Relaxed surfaces of OsMoRe16As42 (Cm)

Miller indices refer to the conventional cell with roughly a = 21.5 Å, b = 12.4 Å, c = 7.6 Å, beta = 89.1°. A slab's termination, or an adsorbate's site, needn't be the most stable one. Unless it was free, the lattice is the bulk crystal's, which may come from another functional.

A (100) slab (42 As, 1 Mo, 1 Os and 16 Re atoms), relaxed in r2SCAN+rVV10 with the first 24 atoms held:
60
Lattice="7.5838 0 0 0 12.4259 0 0 0 25.3469" pbc="T T F"
As 6.02 3.118 10.869
As 4.709 6.213 10.868
As 7.273 6.213 10.859
As 6.02 9.308 10.869
As 0.978 1.565 11.762
As 0.978 10.86 11.762
Re 3.045 0 12.034
As 5.594 0 12.089
Re 0.497 4.109 12.092
As 3.049 4.147 12.083
Re 0.497 8.317 12.092
As 3.049 8.279 12.083
Re 6.475 2.116 13.219
As 1.363 6.213 13.246
Re 6.475 10.31 13.219
As 3.914 2.075 13.28
Re 3.92 6.213 13.318
As 3.914 10.351 13.28
As 6.001 4.665 13.566
As 6.001 7.761 13.566
As 7.368 0 14.34
As 2.286 0 14.483
As 0.944 3.114 14.463
As 0.944 9.311 14.463
As 3.957 9.06 7.216
As 5.148 0.053 7.359
As 5.914 7.923 8.053
As 5.891 4.51 8.229
As 0.498 10.503 8.441
As 0.489 1.877 8.46
Mo 0.239 6.186 8.473
As 2.846 6.151 8.586
Re 5.623 2.05 8.677
Re 5.619 10.393 8.652
As 1.36 4.093 9.551
As 1.345 8.293 9.576
Re 3.924 4.074 9.732
Re 3.939 8.344 9.704
As 6.453 0.005 9.778
Re 1.367 12.424 9.779
As 3.453 1.567 9.89
As 3.459 10.89 9.927
As 3.508 7.754 15.432
As 3.508 4.648 15.455
Re 3.03 2.135 15.615
As 0.514 6.209 15.569
Re 5.602 6.209 15.567
Re 3.022 10.296 15.629
As 5.615 2.097 15.744
As 5.615 10.353 15.738
Os 6.734 0.038 16.632
Re 1.335 4.162 16.659
Re 1.337 8.262 16.687
As 4.147 0.029 16.814
As 6.467 4.316 16.885
As 6.469 8.14 16.901
As 1.053 1.714 17.104
As 1.026 10.765 17.196
As 1.806 6.164 18.002
As 2.907 9.667 18.173

A (100) slab (42 As, 1 Mo, 1 Os and 16 Re atoms), relaxed in r2SCAN+rVV10 with the first 20 atoms held:
60
Lattice="7.5838 0 0 0 12.4259 0 0 0 24.4531" pbc="T T F"
As 1.231 1.565 10.868
As 1.231 10.86 10.868
Re 3.297 0 11.14
As 5.847 0 11.196
Re 0.75 4.109 11.198
As 3.302 4.147 11.189
Re 0.75 8.317 11.198
As 3.302 8.279 11.189
Re 6.728 2.116 12.325
Re 6.728 10.31 12.325
As 4.166 2.075 12.386
As 1.615 6.213 12.353
Re 4.172 6.213 12.425
As 4.166 10.351 12.386
As 6.253 4.665 12.672
As 6.253 7.761 12.672
As 0.036 0 13.446
As 2.539 0 13.589
As 1.197 3.114 13.569
As 1.197 9.311 13.569
As 6.183 4.543 7.34
As 6.183 7.883 7.34
As 0.693 1.885 7.576
Mo 0.479 6.213 7.555
As 0.693 10.541 7.576
As 3.129 6.213 7.741
Re 5.885 2.19 7.91
Re 5.885 10.236 7.91
As 1.605 4.102 8.682
As 1.605 8.324 8.682
As 6.617 0 8.768
Re 1.592 0 8.898
Re 4.178 4.105 8.856
Re 4.178 8.321 8.856
As 3.718 1.553 8.97
As 3.718 10.873 8.97
As 4.99 6.213 9.995
As 7.517 6.213 9.971
As 6.271 3.131 10.062
As 6.271 9.295 10.062
As 3.748 4.653 14.489
As 3.748 7.773 14.489
Re 3.274 2.13 14.726
As 0.754 6.213 14.682
Re 5.828 6.213 14.677
Re 3.274 10.296 14.726
As 5.839 2.045 14.821
As 5.839 10.381 14.821
Os 6.948 0 15.748
Re 1.63 4.17 15.777
Re 1.63 8.256 15.777
As 4.389 0 15.982
As 6.719 4.266 16.13
As 6.719 8.16 16.13
As 1.269 1.684 16.323
As 1.269 10.742 16.323
As 2.274 6.213 17.04
As 5.381 6.213 17.169
As 3.185 2.738 17.259
As 3.185 9.688 17.259

A (201) slab (84 As, 2 Mo, 2 Os and 32 Re atoms), relaxed in r2SCAN+rVV10 with the first 54 atoms held:
120
Lattice="12.4259 0 0 6.2129 13.0801 0 0 0 26.6199" pbc="T T F"
Mo 6.213 3.009 11.439
As 4.172 1.448 11.461
As 8.254 1.448 11.461
Re 12.426 1.359 11.47
As 2.066 2.894 11.474
As 10.36 2.894 11.474
As 10.348 5.764 11.484
As 14.503 5.764 11.484
As 4.183 7.226 11.539
As 8.243 7.226 11.539
Re 12.426 7.291 11.5
As 8.288 10.116 11.497
Re 12.426 10.081 11.481
As 16.563 10.116 11.497
Re 6.213 11.636 11.494
As 10.359 11.592 11.47
As 14.492 11.592 11.47
Os 6.213 5.833 11.869
As 10.878 8.691 13.049
As 13.974 8.691 13.049
As 7.755 13.051 13.025
As 17.097 13.051 13.025
As 4.645 4.312 13.099
As 7.781 4.312 13.099
As 6.213 1.429 13.52
As 12.426 11.644 13.526
Re 10.261 13.03 13.535
Re 14.591 13.03 13.535
As 12.426 2.88 13.551
Re 2.097 4.338 13.617
Re 10.329 4.338 13.617
As 12.426 5.788 13.555
Re 8.329 8.705 13.637
Re 16.523 8.705 13.637
As 6.213 10.136 13.557
As 6.213 7.276 13.73
As 3.112 2.158 14.586
As 9.314 2.158 14.586
As 3.098 6.513 14.614
As 9.327 6.513 14.614
As 9.331 10.896 14.603
As 15.521 10.896 14.603
Re 4.062 4.343 15.624
Re 8.364 4.343 15.624
Re 10.322 8.716 15.599
Re 14.53 8.716 15.599
As 12.426 10.19 15.638
As 6.213 11.613 15.632
Re 8.299 13.057 15.557
Re 16.553 13.057 15.557
As 12.426 1.442 15.654
As 6.213 2.791 15.742
As 6.213 5.731 15.705
As 12.426 7.274 15.651
As 6.213 5.855 7.156
As 12.426 7.323 7.236
As 12.426 1.333 7.267
As 6.213 3.09 7.251
As 12.426 10.065 7.253
As 6.213 11.693 7.275
Re 10.439 8.707 7.727
Re 14.413 8.707 7.727
Re 8.203 13.059 7.699
Re 16.649 13.059 7.699
Re 4.235 4.377 7.789
Re 8.191 4.377 7.789
As 3.13 6.563 8.133
As 9.296 6.563 8.133
As 3.12 2.153 8.189
As 9.306 2.153 8.189
As 9.32 10.88 8.215
As 15.532 10.88 8.215
As 6.213 1.38 9.244
As 12.426 2.952 9.314
As 12.426 5.747 9.311
As 6.213 7.275 9.312
As 6.213 10.067 9.33
As 12.426 11.663 9.32
Re 2.187 4.345 9.43
Re 10.239 4.345 9.43
Re 8.407 8.693 9.444
Re 16.444 8.693 9.444
Re 10.237 13.055 9.423
Re 14.614 13.055 9.423
As 10.896 8.674 10.049
As 13.956 8.674 10.049
As 7.741 13.044 10.032
As 17.111 13.044 10.032
As 4.692 4.39 10.075
As 7.734 4.39 10.075
As 10.869 4.339 16.181
As 13.982 4.339 16.181
As 4.642 8.702 16.193
As 7.784 8.702 16.193
As 10.82 13.002 16.158
As 14.032 13.002 16.158
Os 6.213 1.328 17.556
Re 12.426 2.915 17.592
Re 12.426 5.765 17.586
Re 6.213 7.282 17.611
Re 6.213 10.129 17.585
Mo 12.426 11.627 17.659
As 1.973 1.355 17.782
As 10.453 1.355 17.782
As 4.229 5.751 17.848
As 8.197 5.751 17.848
As 10.46 7.311 17.802
As 14.392 7.311 17.802
As 10.417 10.077 17.824
As 14.435 10.077 17.824
As 8.175 11.669 17.796
As 16.677 11.669 17.796
As 4.258 2.92 17.856
As 8.168 2.92 17.856
As 11.222 4.342 19.333
As 13.63 4.342 19.333
As 5.001 8.724 19.326
As 7.425 8.724 19.326
As 5.024 0.022 19.402
As 7.402 0.022 19.402

A (001) slab (84 As, 2 Mo, 2 Os and 32 Re atoms), relaxed in r2SCAN+rVV10 with the first 42 atoms held:
120
Lattice="12.4132 0 0 6.1939 10.7575 0 0 0 29.8819" pbc="T T F"
As 12.341 7.135 12.31
As 18.547 10.723 12.374
Re 12.391 2.397 13.145
Re 8.26 9.543 13.145
As 4.087 2.363 13.209
Re 16.43 9.499 13.182
As 8.168 2.378 13.252
As 6.136 5.892 13.252
As 10.796 4.417 13.52
As 9.215 7.152 13.52
As 13.878 4.449 13.62
As 15.439 7.138 13.633
As 10.78 9.807 13.62
As 13.89 9.818 13.633
As 2.003 1.158 14.043
Re 6.114 1.091 14.103
As 10.281 1.167 14.054
Re 3.997 4.754 14.103
As 6.141 8.328 14.054
Os 7.969 4.607 14.328
As 12.308 7.115 14.873
As 6.017 3.479 15.009
Mo 10.177 5.883 15.615
As 12.316 2.33 15.711
Re 14.42 5.907 15.696
As 8.165 9.51 15.711
Re 12.314 9.549 15.696
As 16.459 9.515 15.728
As 4.556 0.826 16.173
As 7.67 0.837 16.171
As 2.989 3.536 16.173
As 9.209 3.513 16.213
As 4.553 6.23 16.171
As 7.64 6.228 16.213
As 12.288 4.747 16.538
As 10.245 8.281 16.538
Re 10.206 1.146 16.62
Re 2.021 1.169 16.597
Re 6.086 8.273 16.62
As 14.358 8.301 16.574
As 18.512 10.702 17.411
As 6.115 3.536 17.513
As 12.39 7.163 7.611
As 12.335 2.116 7.914
As 7.989 9.634 7.914
As 16.67 9.638 7.914
Mo 10.05 5.81 8.23
Re 14.583 5.85 8.329
Re 12.346 9.718 8.329
As 4.44 0.785 8.607
As 7.867 0.783 8.604
As 9.35 3.432 8.644
As 2.896 3.456 8.607
As 4.604 6.427 8.604
As 7.64 6.39 8.644
As 12.346 4.602 8.843
As 10.148 8.403 8.843
As 14.539 8.406 8.887
Re 1.983 1.147 9.121
Re 10.304 1.128 9.153
Re 6.119 8.367 9.153
As 6.158 3.56 9.722
As 18.551 10.725 9.872
As 10.315 5.963 10.647
Re 4.004 2.315 10.685
Re 8.29 2.304 10.721
As 14.427 5.943 10.703
Re 6.134 6.034 10.721
As 12.35 9.537 10.703
As 10.817 2.65 11.099
As 13.905 2.664 11.08
As 16.984 8.034 11.12
As 7.694 8.052 11.099
As 9.247 10.721 11.08
As 15.437 10.709 11.12
As 6.145 1.196 11.512
As 4.102 4.728 11.512
Re 12.372 4.695 11.514
Re 10.242 8.379 11.514
As 8.166 4.721 11.575
Re 14.451 8.354 11.556
Re 3.991 2.308 18.246
Re 8.222 2.295 18.255
As 10.278 5.942 18.263
As 14.327 5.943 18.28
Re 6.091 5.98 18.255
As 12.299 9.45 18.28
As 10.745 2.627 18.695
As 13.872 2.623 18.674
As 7.639 8.001 18.695
As 16.967 8.009 18.691
As 9.194 10.713 18.674
As 15.407 10.707 18.691
As 6.108 1.12 19.082
Re 12.307 4.623 19.077
As 4.018 4.734 19.082
As 8.173 4.725 19.067
Re 10.147 8.359 19.077
Re 14.452 8.355 19.094
As 18.506 10.699 19.908
As 12.279 7.099 20.086
Re 12.316 2.297 20.649
Re 8.137 9.527 20.649
Re 16.473 9.523 20.656
As 3.953 2.285 20.902
As 8.297 2.278 20.919
As 6.114 6.054 20.919
As 10.836 4.312 21.249
As 13.849 4.266 21.15
As 9.143 7.239 21.249
As 15.541 7.222 21.18
As 10.608 9.873 21.15
As 14.013 9.864 21.18
Os 8.258 4.774 21.388
Re 6.112 0.947 21.458
Re 3.87 4.824 21.458
As 1.768 1.022 21.842
As 10.453 1.033 21.872
As 6.111 8.543 21.872
As 6.091 3.521 22.213
